Relaxed structures: F-43m CdSe(111)A on P-3m1 Ge2Sb2Te5(0001)

4 cells of CdSe(111)A on 4 of Ge2Sb2Te5(0001), with [1-10] along [11-20]; the film is strained by −1.8% and −1.8% in the plane and +1.6% along its normal. The learned potential PET-MAD placed the film on the substrate, for up to three pairs of terminations. DFT then relaxed up to 6 Å on each side of the interface, with the rest of the substrate held and the rest of the film rigid, and the same atoms of each slab alone.

The interface (28 Cd, 16 Ge, 16 Sb, 28 Se and 40 Te atoms), relaxed in r2SCAN+rVV10:
128
Lattice="8.4865 0 0 -4.2433 7.3495 0 0 0 71.68" pbc="T T F"
Te 2.125 1.227 7.095
Te 6.368 1.227 7.095
Te 0.003 4.902 7.095
Te 4.247 4.902 7.095
Sb 0.006 0.004 8.8
Sb 4.249 0.004 8.8
Sb -2.116 3.679 8.8
Sb 2.127 3.679 8.8
Te 0.002 2.452 10.816
Te 4.245 2.452 10.816
Te -2.12 6.127 10.816
Te 2.124 6.127 10.816
Ge 2.122 1.225 12.476
Ge 6.365 1.225 12.476
Ge 0 4.9 12.476
Ge 4.243 4.9 12.476
Te 0 0 14.195
Te 4.243 0 14.195
Te -2.122 3.675 14.195
Te 2.122 3.675 14.195
Ge 0 2.45 15.914
Ge 4.243 2.45 15.914
Ge -2.122 6.125 15.914
Ge 2.122 6.125 15.914
Te 2.122 1.225 17.573
Te 6.365 1.225 17.573
Te 0 4.9 17.573
Te 4.243 4.9 17.573
Sb 0 0 19.602
Sb 4.243 0 19.602
Sb -2.122 3.675 19.602
Sb 2.122 3.675 19.602
Te 0 2.45 21.305
Te 4.243 2.45 21.305
Te -2.122 6.125 21.305
Te 2.122 6.125 21.305
Te 2.122 1.225 24.415
Te 6.365 1.225 24.415
Te 0 4.9 24.415
Te 4.243 4.9 24.415
Sb 0 0 26.118
Sb 4.243 0 26.118
Sb -2.122 3.675 26.118
Sb 2.122 3.675 26.118
Te 0 2.45 28.147
Te 4.243 2.45 28.147
Te -2.122 6.125 28.147
Te 2.122 6.125 28.147
Ge 2.122 1.225 29.806
Ge 6.365 1.225 29.806
Ge 0 4.9 29.806
Ge 4.243 4.9 29.806
Te 0 0 31.525
Te 4.243 0 31.525
Te -2.122 3.675 31.525
Te 2.122 3.675 31.525
Ge 0 2.45 33.244
Ge 4.243 2.45 33.244
Ge -2.122 6.125 33.244
Ge 2.122 6.125 33.244
Te 2.14 1.217 34.909
Te 6.382 1.218 34.916
Te 0.017 4.893 34.916
Te 4.259 4.894 34.92
Sb 2.105 3.726 36.937
Sb 6.348 3.68 36.911
Sb 0.012 7.339 36.932
Sb 4.19 7.335 36.934
Te 0.015 2.443 38.615
Te 4.258 2.444 38.614
Te -2.108 6.117 38.612
Te 2.134 6.12 38.702
Cd -0.135 2.587 41.801
Cd 4.441 2.603 41.802
Cd -2.104 5.975 41.804
Se 6.391 0.963 41.975
Se 2.152 1.271 42.036
Se 0.288 5.096 41.976
Se 3.982 5.111 41.977
Cd 6.389 1.246 44.617
Cd 0.044 4.958 44.618
Cd 4.243 4.96 44.62
Cd 2.148 1.272 44.701
Se 0.019 0.047 45.608
Se 4.271 0.044 45.608
Se -2.102 3.723 45.556
Se 2.142 3.727 45.608
Cd 0.031 0.046 48.235
Cd 4.274 0.046 48.235
Cd -2.091 3.72 48.235
Cd 2.152 3.72 48.235
Se 0.031 2.496 49.181
Se 4.274 2.496 49.181
Se -2.091 6.17 49.181
Se 2.152 6.17 49.181
Cd 0.031 2.496 51.82
Cd 4.274 2.496 51.82
Cd -2.091 6.17 51.82
Cd 2.152 6.17 51.82
Se 2.152 1.271 52.766
Se 6.396 1.271 52.766
Se 0.031 4.946 52.766
Se 4.274 4.946 52.766
Cd 2.152 1.271 55.405
Cd 6.396 1.271 55.405
Cd 0.031 4.945 55.405
Cd 4.274 4.945 55.405
Se 0.031 0.046 56.351
Se 4.274 0.046 56.351
Se -2.091 3.721 56.351
Se 2.152 3.721 56.351
Cd 0.031 0.046 58.99
Cd 4.274 0.046 58.99
Cd -2.091 3.72 58.99
Cd 2.152 3.72 58.99
Se 0.03 2.489 59.886
Se 4.276 2.492 59.882
Se 2.154 6.176 59.873
Se -2.094 6.174 60.043
Cd -0.124 2.373 62.5
Cd 4.458 2.412 62.504
Cd 2.119 6.361 62.487
Cd -2.106 6.183 62.738
Se 2.171 1.359 63.543
Se 0.079 4.894 63.52
Se 4.19 4.912 63.514
Se 6.399 1.26 63.738
Cd 2.142 3.735 64.584

The strained slab of F-43m CdSe(111)A alone (28 Cd and 28 Se atoms), relaxed in r2SCAN+rVV10:
56
Lattice="8.4865 0 0 -4.2433 7.3495 0 0 0 35.84" pbc="T T F"
Se 6.398 0.992 6.644
Cd -0.131 2.607 6.597
Cd 4.449 2.625 6.596
Se 0.286 5.111 6.648
Cd -2.103 5.981 6.596
Se 2.159 1.284 6.674
Se 3.985 5.128 6.65
Cd 6.397 1.249 9.287
Cd 2.156 1.282 9.345
Cd 0.055 4.972 9.29
Cd 4.244 4.975 9.292
Se -2.096 3.732 10.228
Se 0.032 0.062 10.279
Se 4.273 0.059 10.279
Se 2.148 3.731 10.279
Cd 0.032 0.052 12.903
Cd 4.275 0.052 12.903
Cd -2.09 3.727 12.903
Cd 2.153 3.727 12.903
Se 0.032 2.503 13.848
Se 4.275 2.503 13.848
Se -2.09 6.177 13.848
Se 2.153 6.177 13.848
Cd 0.032 2.502 16.488
Cd 4.275 2.502 16.488
Cd -2.09 6.177 16.488
Cd 2.153 6.177 16.488
Se 2.153 1.278 17.434
Se 6.396 1.278 17.434
Se 0.031 4.952 17.434
Se 4.275 4.952 17.434
Cd 2.153 1.278 20.073
Cd 6.396 1.278 20.073
Cd 0.032 4.952 20.073
Cd 4.275 4.952 20.073
Se 0.032 0.053 21.019
Se 4.275 0.053 21.019
Se -2.09 3.727 21.019
Se 2.153 3.727 21.019
Cd 0.032 0.052 23.658
Cd 4.275 0.052 23.658
Cd -2.09 3.727 23.658
Cd 2.153 3.727 23.658
Se 4.276 2.499 24.55
Se 2.155 6.183 24.541
Se 0.031 2.496 24.553
Se -2.093 6.181 24.71
Cd -0.124 2.38 27.168
Cd 4.459 2.419 27.171
Cd 2.12 6.367 27.154
Cd -2.105 6.19 27.406
Se 2.172 1.366 28.211
Se 0.08 4.901 28.188
Se 4.191 4.919 28.181
Se 6.4 1.266 28.405
Cd 2.143 3.742 29.251

The interface (28 Cd, 16 Ge, 16 Sb, 28 Se and 40 Te atoms), relaxed in r2SCAN+rVV10:
128
Lattice="8.4865 0 0 -4.2433 7.3495 0 0 0 71.68" pbc="T T F"
Te 2.125 1.227 7.118
Te 6.368 1.227 7.118
Te 0.003 4.902 7.118
Te 4.247 4.902 7.118
Sb 0.006 0.004 8.824
Sb 4.249 0.004 8.824
Sb -2.116 3.679 8.824
Sb 2.127 3.679 8.824
Te 0.002 2.452 10.84
Te 4.245 2.452 10.84
Te -2.12 6.127 10.84
Te 2.124 6.127 10.84
Ge 2.122 1.225 12.5
Ge 6.365 1.225 12.5
Ge 0 4.9 12.5
Ge 4.243 4.9 12.5
Te 0 0 14.218
Te 4.243 0 14.218
Te -2.122 3.675 14.218
Te 2.122 3.675 14.218
Ge 0 2.45 15.937
Ge 4.243 2.45 15.937
Ge -2.122 6.125 15.937
Ge 2.122 6.125 15.937
Te 2.122 1.225 17.596
Te 6.365 1.225 17.596
Te 0 4.9 17.596
Te 4.243 4.9 17.596
Sb 0 0 19.626
Sb 4.243 0 19.626
Sb -2.122 3.675 19.626
Sb 2.122 3.675 19.626
Te 0 2.45 21.328
Te 4.243 2.45 21.328
Te -2.122 6.125 21.328
Te 2.122 6.125 21.328
Te 2.122 1.225 24.439
Te 6.365 1.225 24.439
Te 0 4.9 24.439
Te 4.243 4.9 24.439
Sb 0 0 26.141
Sb 4.243 0 26.141
Sb -2.122 3.675 26.141
Sb 2.122 3.675 26.141
Te 0 2.45 28.171
Te 4.243 2.45 28.171
Te -2.122 6.125 28.171
Te 2.122 6.125 28.171
Ge 2.122 1.225 29.83
Ge 6.365 1.225 29.83
Ge 0 4.9 29.83
Ge 4.243 4.9 29.83
Te 0 0 31.549
Te 4.243 0 31.549
Te -2.122 3.675 31.549
Te 2.122 3.675 31.549
Ge 0 2.45 33.267
Ge 4.243 2.45 33.267
Ge -2.122 6.125 33.267
Ge 2.122 6.125 33.267
Te 2.119 1.225 34.889
Te 6.423 1.229 34.903
Te 0.024 4.845 34.901
Te 4.26 4.888 35.083
Sb 0.003 7.346 36.895
Sb -0.012 0.024 36.975
Sb 2.096 3.672 36.971
Sb 6.346 3.684 37.017
Te 4.247 2.331 38.629
Te -2.019 6.177 38.632
Te 2.068 6.153 38.609
Te 0.016 2.438 38.886
Se 4.253 4.878 40.533
Cd 0 2.429 41.872
Cd 4.249 2.62 42.093
Cd -2.282 6.005 42.092
Cd 2.296 6.005 42.09
Se 0.007 7.325 42.669
Se 0.007 0.12 43.093
Se -1.993 3.58 43.101
Se 2.003 3.579 43.091
Cd -0.01 7.325 45.443
Cd 2.092 3.639 45.696
Cd 6.374 3.639 45.704
Cd 4.234 7.347 45.697
Se 2.114 1.199 46.575
Se 6.357 1.199 46.575
Se -0.007 4.874 46.575
Se 4.236 4.874 46.575
Cd 2.114 1.199 49.215
Cd 6.358 1.199 49.215
Cd -0.007 4.874 49.215
Cd 4.236 4.874 49.215
Se -0.008 2.424 50.161
Se 4.236 2.424 50.161
Se -2.129 6.099 50.161
Se 2.114 6.099 50.161
Cd -0.007 2.424 52.8
Cd 4.236 2.424 52.8
Cd -2.129 6.099 52.8
Cd 2.114 6.099 52.8
Se 2.114 3.649 53.746
Se 6.357 3.649 53.746
Se -0.007 7.324 53.746
Se 4.236 7.324 53.746
Cd 2.114 3.649 56.385
Cd 6.358 3.649 56.385
Cd -0.007 7.324 56.385
Cd 4.236 7.324 56.385
Se 2.114 1.199 57.331
Se 6.357 1.199 57.331
Se -0.007 4.874 57.331
Se 4.236 4.874 57.331
Cd 2.103 1.212 59.968
Cd 6.368 1.216 59.968
Cd -0.007 4.87 59.969
Cd 4.235 4.883 59.966
Se -0.007 2.432 60.879
Se 4.235 2.416 60.926
Se -2.116 6.114 60.927
Se 2.1 6.118 60.929
Cd -0.007 2.44 63.528
Cd 4.238 2.906 63.515
Cd -2.529 5.881 63.521
Cd 2.517 5.881 63.521
Se -0.006 0.052 64.652
Se -2.073 3.63 64.657
Se 2.061 3.629 64.657

The strained slab of F-43m CdSe(111)A alone (28 Cd and 28 Se atoms), relaxed in r2SCAN+rVV10:
56
Lattice="8.4865 0 0 -4.2433 7.3495 0 0 0 38.4" pbc="T T F"
Se 4.236 4.872 6.971
Cd 4.237 2.66 8.569
Cd -2.336 5.979 8.569
Cd 2.324 5.984 8.571
Se -0.01 7.323 9.239
Cd -0.006 2.432 9.671
Se 2.161 3.678 9.898
Se 6.31 3.675 9.9
Se 4.238 7.28 9.897
Cd -0.014 7.315 12.107
Cd 2.113 3.641 12.501
Cd 6.351 3.641 12.503
Cd 4.232 7.312 12.5
Se 2.109 1.191 13.347
Se 6.352 1.191 13.347
Se -0.013 4.866 13.347
Se 4.231 4.866 13.347
Cd 2.109 1.191 15.986
Cd 6.352 1.191 15.986
Cd -0.013 4.866 15.986
Cd 4.231 4.866 15.986
Se -0.013 2.416 16.932
Se 4.231 2.416 16.932
Se -2.134 6.091 16.932
Se 2.109 6.091 16.932
Cd -0.013 2.416 19.571
Cd 4.231 2.416 19.571
Cd -2.134 6.091 19.571
Cd 2.109 6.091 19.571
Se 2.109 3.641 20.517
Se 6.352 3.641 20.517
Se -0.013 7.316 20.517
Se 4.231 7.316 20.517
Cd 2.109 3.641 23.156
Cd 6.352 3.641 23.156
Cd -0.013 7.316 23.156
Cd 4.231 7.316 23.156
Se 2.109 1.191 24.102
Se 6.352 1.191 24.102
Se -0.013 4.866 24.102
Se 4.231 4.866 24.102
Cd 2.098 1.204 26.74
Cd 6.363 1.207 26.739
Cd -0.012 4.861 26.74
Cd 4.229 4.875 26.737
Se -0.012 2.423 27.65
Se 4.23 2.408 27.697
Se -2.121 6.105 27.698
Se 2.095 6.109 27.7
Cd -0.012 2.432 30.299
Cd 4.232 2.898 30.286
Cd -2.534 5.872 30.292
Cd 2.511 5.872 30.292
Se -0.012 0.044 31.423
Se -2.079 3.621 31.428
Se 2.055 3.621 31.428
